Relaxed crystal structures

B2O2S (I41/amd), relaxed in r2SCAN+rVV10:
{"group": "I4_1/amd", "origin": 2, "cell": {"a": 5.316, "c": 27.418}, "sites": [["B", "16h", 0, 0.02, 0.9511], ["O", "8c", 0, 0, 0], ["O", "8e", 0, 0.25, 0.8214], ["S", "8e", 0, 0.25, 0.0904]]}

B2O2S (R-3c), relaxed in r2SCAN+rVV10:
{"group": "R-3c", "cell": {"a": 8.98, "c": 19.531}, "sites": [["B", "36f", 0.5093, 0.1852, 0.2525], ["O", "36f", 0.6569, 0.1761, 0.2539], ["S", "18e", 0.293, 0, 0.25]]}

B2O2S (P63/m), relaxed in r2SCAN+rVV10:
{"group": "P6_3/m", "cell": {"a": 9.475, "c": 5.943}, "sites": [["B", "6h", 0.0302, 0.1592, 0.25], ["B", "6h", 0.1811, 0.4673, 0.25], ["O", "6h", 0.1575, 0.1279, 0.25], ["O", "6h", 0.0514, 0.3109, 0.25], ["S", "6h", 0.3848, 0.4973, 0.25]]}

B2O2S (P21/c), relaxed in r2SCAN+rVV10:
{"group": "P2_1/c", "cell": {"a": 5.394, "b": 4.337, "c": 16.501, "beta": 131.32}, "sites": [["B", "4e", 0.9677, 0.9449, 0.2794], ["B", "4e", 0.9452, 0.925, 0.4241], ["O", "4e", 0.9952, 0.2572, 0.2781], ["O", "4e", 0.8768, 0.8291, 0.3342], ["S", "4e", 0.7205, 0.8196, 0.4683]]}

B2O2S (C2), relaxed in r2SCAN+rVV10:
{"group": "C2", "cell": {"a": 18.813, "b": 4.298, "c": 29.621, "beta": 113.52}, "sites": [["B", "4c", 0.0455, 0.0059, 0.0551], ["B", "4c", 0.1172, 0.5065, 0.0658], ["B", "4c", 0.2291, 0.1692, 0.069], ["B", "4c", 0.336, 0.779, 0.1077], ["B", "4c", 0.3316, 0.7607, 0.0214], ["B", "4c", 0.4372, 0.1575, 0.0536], ["B", "4c", 0.205, 0.538, 0.1788], ["B", "4c", 0.2765, 0.04, 0.1923], ["B", "4c", 0.3914, 0.7103, 0.1993], ["B", "4c", 0.5274, 0.4005, 0.2252], ["B", "4c", 0.4998, 0.2686, 0.1421], ["B", "4c", 0.6024, 0.6566, 0.176], ["B", "4c", 0.3863, 0.1655, 0.3776], ["B", "4c", 0.5013, -0.0566, 0.4136], ["B", "4c", 0.6549, 0.8264, 0.415], ["B", "4c", 0.7379, 0.8521, 0.3793], ["O", "4c", 0.0527, 0.3225, 0.0528], ["O", "4c", 0.1101, 0.8225, 0.068], ["O", "4c", 0.1915, 0.3952, 0.0832], ["O", "4c", 0.2877, 0.0204, 0.1066], ["O", "4c", 0.3352, 0.6458, 0.0653], ["O", "4c", 0.3778, -0.0007, 0.0181], ["O", "4c", 0.4713, 0.392, 0.0385], ["O", "4c", 0.2154, 0.1078, 0.0207], ["O", "4c", 0.2114, 0.8547, 0.176], ["O", "4c", 0.2693, 0.3559, 0.1955], ["O", "4c", 0.3491, 0.9275, 0.2104], ["O", "4c", 0.5453, 0.5064, 0.1377], ["O", "4c", 0.6319, 0.9194, 0.1637], ["O", "4c", 0.382, 0.6445, 0.1517], ["O", "4c", 0.4537, 0.0994, 0.1023], ["O", "4c", 0.497, 0.2011, 0.1863], ["S", "4c", 0.6232, 0.5765, 0.2409], ["S", "4c", 0.4673, 0.5488, 0.2552], ["S", "4c", 0.2959, 0.3629, 0.3432], ["S", "4c", 0.4267, -0.0158, 0.4384], ["S", "4c", 0.4598, 1.1152, 0.3522], ["S", "4c", 0.5942, -0.2348, 0.4484], ["S", "4c", 0.7564, 0.6983, 0.4404], ["S", "4c", 0.6382, 0.0001, 0.3553]]}

B2O2S (P21/m), relaxed in r2SCAN+rVV10:
{"group": "P2_1/m", "cell": {"a": 9.451, "b": 6.502, "c": 8.559, "beta": 112.02}, "sites": [["B", "2e", 0.1715, 0.25, 0.0335], ["B", "2e", 0.8625, 0.25, 0.8282], ["B", "2e", 0.9662, 0.25, 0.1412], ["B", "2e", 0.6855, 0.25, 0.5239], ["B", "2e", 0.791, 0.25, 0.2955], ["B", "2e", 0.4622, 0.25, 0.1892], ["O", "2e", 0.118, 0.25, 0.1616], ["O", "2e", 0.8533, 0.25, -0.0163], ["O", "2e", 0.3219, 0.25, 0.0617], ["O", "2e", 0.7271, 0.25, 0.6951], ["O", "2e", 0.9304, 0.25, 0.2808], ["O", "2e", 0.7944, 0.25, 0.4564], ["S", "2e", 0.0485, 0.25, 0.8087], ["S", "2e", 0.4793, 0.25, 0.4066], ["S", "2e", 0.6149, 0.25, 0.1091]]}

B2O2S (P21/m), relaxed in r2SCAN+rVV10:
{"group": "P2_1/m", "cell": {"a": 6.646, "b": 6.442, "c": 7.365, "beta": 117.91}, "sites": [["B", "2e", 0.1162, 0.25, 0.0543], ["B", "2e", 0.7058, 0.25, 0.9743], ["B", "2e", 0.0445, 0.25, 0.4073], ["B", "2e", 0.2804, 0.25, 0.7943], ["O", "2e", 0.8861, 0.25, 0.9329], ["O", "2e", 0.2599, 0.25, 0.9702], ["O", "2e", 0.4939, 0.25, 0.8091], ["O", "2e", 0.0895, 0.25, 0.608], ["S", "2e", 0.2689, 0.25, 0.3351], ["S", "2e", 0.7382, 0.25, 0.235]]}

B2O2S (P21/m), relaxed in r2SCAN+rVV10:
{"group": "P2_1/m", "cell": {"a": 7.664, "b": 6.743, "c": 6.91, "beta": 126.72}, "sites": [["B", "2e", -0.1962, 0.25, 0.4354], ["B", "2e", 0.6154, 0.25, 0.7121], ["B", "2e", 0.8988, 0.25, 0.1528], ["B", "2e", 0.2251, 0.25, 0.5696], ["O", "2e", 0.1198, 0.25, 1.3264], ["O", "2e", 0.8238, 0.25, 0.917], ["O", "2e", 0.4453, 0.25, 0.7264], ["O", "2e", -0.2419, 0.25, 0.2123], ["S", "2e", 0.5539, 0.25, 0.4115], ["S", "2e", 0.0827, 0.25, 0.7104]]}

B2O2S (P1), relaxed in r2SCAN+rVV10:
{"group": "P1", "cell": {"a": 7.676, "b": 6.899, "c": 4.225, "alpha": 51.91, "beta": 101.8, "gamma": 126.66}, "sites": [["B", "1a", 0.8038, 0.4354, 0], ["B", "1a", 0.6151, 0.7166, -0.0157], ["B", "1a", 0.9008, 0.1608, -0.0193], ["B", "1a", 0.2254, 0.5755, -0.0169], ["O", "1a", 0.1213, 0.3342, -0.0216], ["O", "1a", 0.8274, 0.9353, -0.0436], ["O", "1a", 0.4454, 0.7307, -0.015], ["O", "1a", 0.7556, 0.2032, 0.0171], ["S", "1a", 0.5529, 0.4083, 1.0036], ["S", "1a", 0.0837, 0.7172, -0.0182]]}

B2O2S (P1), relaxed in r2SCAN+rVV10:
{"group": "P1", "cell": {"a": 6.598, "b": 7.302, "c": 5.506, "alpha": 36.12, "beta": 112.95, "gamma": 117.59}, "sites": [["B", "1a", 0.1162, 0.0543, 0], ["B", "1a", 0.7101, 0.9267, 0.0856], ["B", "1a", 0.0423, 0.3652, 0.0773], ["B", "1a", 0.2835, 0.781, 0.0316], ["O", "1a", 0.8889, 0.9046, 0.0493], ["O", "1a", 0.2606, 1.0074, -0.058], ["O", "1a", 0.4964, 0.7681, 0.0746], ["O", "1a", 0.0915, 0.5686, 1.077], ["S", "1a", 0.2662, 0.3396, -0.0022], ["S", "1a", 0.7424, 0.1468, 0.1525]]}

B2O2S (P1), relaxed in r2SCAN+rVV10:
{"group": "P1", "cell": {"a": 9.446, "b": 8.57, "c": 4.306, "alpha": 46.57, "beta": 106.16, "gamma": 112.08}, "sites": [["B", "1a", 0.1715, 0.0335, 0], ["B", "1a", 0.866, 0.8015, 0.0734], ["B", "1a", 0.967, 0.1182, 0.0552], ["B", "1a", 0.6877, 0.5132, 0.0261], ["B", "1a", 0.7905, 0.269, 0.0669], ["B", "1a", 0.4624, 0.1987, -0.0223], ["O", "1a", 0.1164, 0.1609, -0.0041], ["O", "1a", 0.8541, 0.9519, 0.0838], ["O", "1a", 0.3222, 0.0748, -0.0313], ["O", "1a", 0.7307, 0.6674, 0.0722], ["O", "1a", 0.9297, 0.2503, 0.076], ["O", "1a", 0.7964, 0.4312, 0.0655], ["S", "1a", 0.0518, 0.79, 0.0545], ["S", "1a", 0.4842, 0.4409, -0.0938], ["S", "1a", 0.613, 0.0872, 0.062]]}

B2O2S (P-1), relaxed in r2SCAN+rVV10:
{"group": "P-1", "cell": {"a": 7.67, "b": 6.897, "c": 7.191, "alpha": 93.51, "beta": 106.12, "gamma": 126.69}, "sites": [["B", "2i", 0.9634, 0.5658, 0.2621], ["B", "2i", 0.7666, 0.8356, 0.2497], ["B", "2i", 0.0562, 0.2814, 0.2599], ["B", "2i", 0.3759, 0.6932, 0.2474], ["O", "2i", 0.2704, 0.4493, 0.247], ["O", "2i", 0.9764, 1.0416, 0.2525], ["O", "2i", 0.5963, 0.8496, 0.2473], ["O", "2i", 0.9248, 0.3485, 0.2779], ["S", "2i", 0.7088, 0.5373, 0.2557], ["S", "2i", 0.2319, 0.8326, 0.2429]]}

B2O2S (P-1), relaxed in r2SCAN:
{"group": "P-1", "cell": {"a": 7.694, "b": 6.936, "c": 7.484, "alpha": 94.59, "beta": 104.55, "gamma": 126.69}, "sites": [["B", "2i", 0.9653, 0.5638, 0.2619], ["B", "2i", 0.7687, 0.8342, 0.2509], ["B", "2i", 0.0558, 0.2791, 0.2594], ["B", "2i", 0.3752, 0.6876, 0.2455], ["O", "2i", 0.2691, 0.4451, 0.2457], ["O", "2i", 0.9764, 0.0409, 0.2533], ["O", "2i", 0.5953, 0.8429, 0.2459], ["O", "2i", 0.9256, 0.3473, 0.2774], ["S", "2i", 0.7146, 0.5397, 0.2595], ["S", "2i", 0.2323, 0.8268, 0.2409]]}

B2O2S (P1), relaxed in r2SCAN:
{"group": "P1", "cell": {"a": 9.477, "b": 8.61, "c": 4.487, "alpha": 48.35, "beta": 104.71, "gamma": 112.07}, "sites": [["B", "1a", 0.1715, 0.0335, 0], ["B", "1a", 0.8665, 0.8011, 0.0694], ["B", "1a", 0.9654, 0.1119, 0.0642], ["B", "1a", 0.6894, 0.5069, 0.0395], ["B", "1a", 0.7894, 0.2657, 0.0682], ["B", "1a", 0.4627, 0.1944, -0.0099], ["O", "1a", 0.1153, 0.1542, 0.0103], ["O", "1a", 0.8539, 0.9451, 0.0945], ["O", "1a", 0.3224, 0.0746, -0.0255], ["O", "1a", 0.7327, 0.6639, 0.0759], ["O", "1a", 0.9273, 0.2444, 0.0804], ["O", "1a", 0.7963, 0.4265, 0.0702], ["S", "1a", 0.052, 0.8002, 0.025], ["S", "1a", 0.486, 0.4271, -0.0527], ["S", "1a", 0.612, 0.0888, 0.0531]]}

B2O2S (P21), relaxed in r2SCAN+rVV10:
{"group": "P2_1", "cell": {"a": 11.133, "b": 4.32, "c": 12.571, "beta": 106.02}, "sites": [["B", "2a", 0.055, 0, 0.0306], ["B", "2a", 0.1049, 0.7995, 0.7024], ["B", "2a", 0.1242, 0.3512, 0.3022], ["B", "2a", 0.2005, 0.6687, 0.1701], ["B", "2a", 0.2875, 0.057, 0.822], ["B", "2a", 0.3429, 0.7726, 0.6732], ["B", "2a", 0.3878, 0.3005, 0.3186], ["B", "2a", 0.444, 0.3557, 0.9687], ["O", "2a", 0.0203, 0.2465, 0.3278], ["O", "2a", 0.0451, 0.3128, 0.0131], ["O", "2a", 0.116, 0.572, 0.2238], ["O", "2a", 0.1639, 0.9676, 0.794], ["O", "2a", 0.168, 0.8977, 0.0934], ["O", "2a", 0.3291, 0.2565, 0.9071], ["O", "2a", 0.3671, 0.965, 0.7616], ["O", "2a", 0.4601, 0.6699, 0.9758], ["S", "2a", 0.1867, 0.6181, 0.6105], ["S", "2a", 0.2691, 0.1712, 0.3826], ["S", "2a", 0.3619, 0.5387, 0.1968], ["S", "2a", 0.4603, 0.645, 0.6072]]}
